Relaxed crystal structures

Ti4Ni3Sn4 (P-43m), relaxed in r2SCAN:
{"group": "P-43m", "cell": {"a": 5.855}, "sites": [["Ti", "4e", 0.2511, 0.2511, 0.2511], ["Ni", "3c", 0, 0.5, 0.5], ["Sn", "4e", 0.7577, 0.7577, 0.7577]]}

TiNiGe (P63mc), relaxed in r2SCAN:
{"group": "P6_3mc", "cell": {"a": 3.966, "c": 12.781}, "sites": [["Ti", "2b", "2/3", "1/3", 0], ["Ti", "2b", "2/3", "1/3", 0.2419], ["Ni", "2a", 0, 0, 0.0661], ["Ni", "2b", "1/3", "2/3", 0.3122], ["Ge", "2b", "1/3", "2/3", 0.1233], ["Ge", "2a", 0, 0, 0.3736]]}

TiNiSn (P63mc), relaxed in r2SCAN:
{"group": "P6_3mc", "cell": {"a": 4.171, "c": 13.534}, "sites": [["Ti", "2b", "2/3", "1/3", 0], ["Ti", "2b", "2/3", "1/3", 0.2448], ["Ni", "2a", 0, 0, 0.0602], ["Ni", "2b", "1/3", "2/3", 0.3114], ["Sn", "2b", "1/3", "2/3", 0.1228], ["Sn", "2a", 0, 0, 0.3723]]}

TiNiGe (P63mc), relaxed in r2SCAN:
{"group": "P6_3mc", "cell": {"a": 3.97, "c": 6.161}, "sites": [["Ti", "2a", 0, 0, 0], ["Ni", "2b", "1/3", "2/3", 0.1601], ["Ge", "2b", "2/3", "1/3", 0.2649]]}

TiNiGe (R3m), relaxed in r2SCAN:
{"group": "R3m", "cell": {"a": 3.969, "c": 38.183}, "sites": [["Ti", "3a", 0, 0, 0], ["Ti", "3a", 0, 0, 0.0802], ["Ti", "3a", 0, 0, 0.1618], ["Ti", "3a", 0, 0, 0.582], ["Ni", "3a", 0, 0, 0.3556], ["Ni", "3a", 0, 0, 0.7713], ["Ni", "3a", 0, 0, 0.5191], ["Ni", "3a", 0, 0, 0.9369], ["Ge", "3a", 0, 0, 0.708], ["Ge", "3a", 0, 0, 0.4559], ["Ge", "3a", 0, 0, 0.8727], ["Ge", "3a", 0, 0, 0.2913]]}

TiNiGe (P3m1), relaxed in r2SCAN:
{"group": "P3m1", "cell": {"a": 3.97, "c": 15.975}, "sites": [["Ti", "1a", 0, 0, 0], ["Ti", "1a", 0, 0, 0.1917], ["Ti", "1a", 0, 0, 0.3869], ["Ti", "1b", "1/3", "2/3", 0.5942], ["Ti", "1c", "2/3", "1/3", 0.7975], ["Ni", "1b", "1/3", "2/3", 0.0528], ["Ni", "1c", "2/3", "1/3", 0.2497], ["Ni", "1b", "1/3", "2/3", 0.4439], ["Ni", "1c", "2/3", "1/3", 0.646], ["Ni", "1a", 0, 0, 0.8488], ["Ge", "1c", "2/3", "1/3", 0.0986], ["Ge", "1b", "1/3", "2/3", 0.2929], ["Ge", "1c", "2/3", "1/3", 0.4926], ["Ge", "1a", 0, 0, 0.696], ["Ge", "1b", "1/3", "2/3", 0.8993]]}
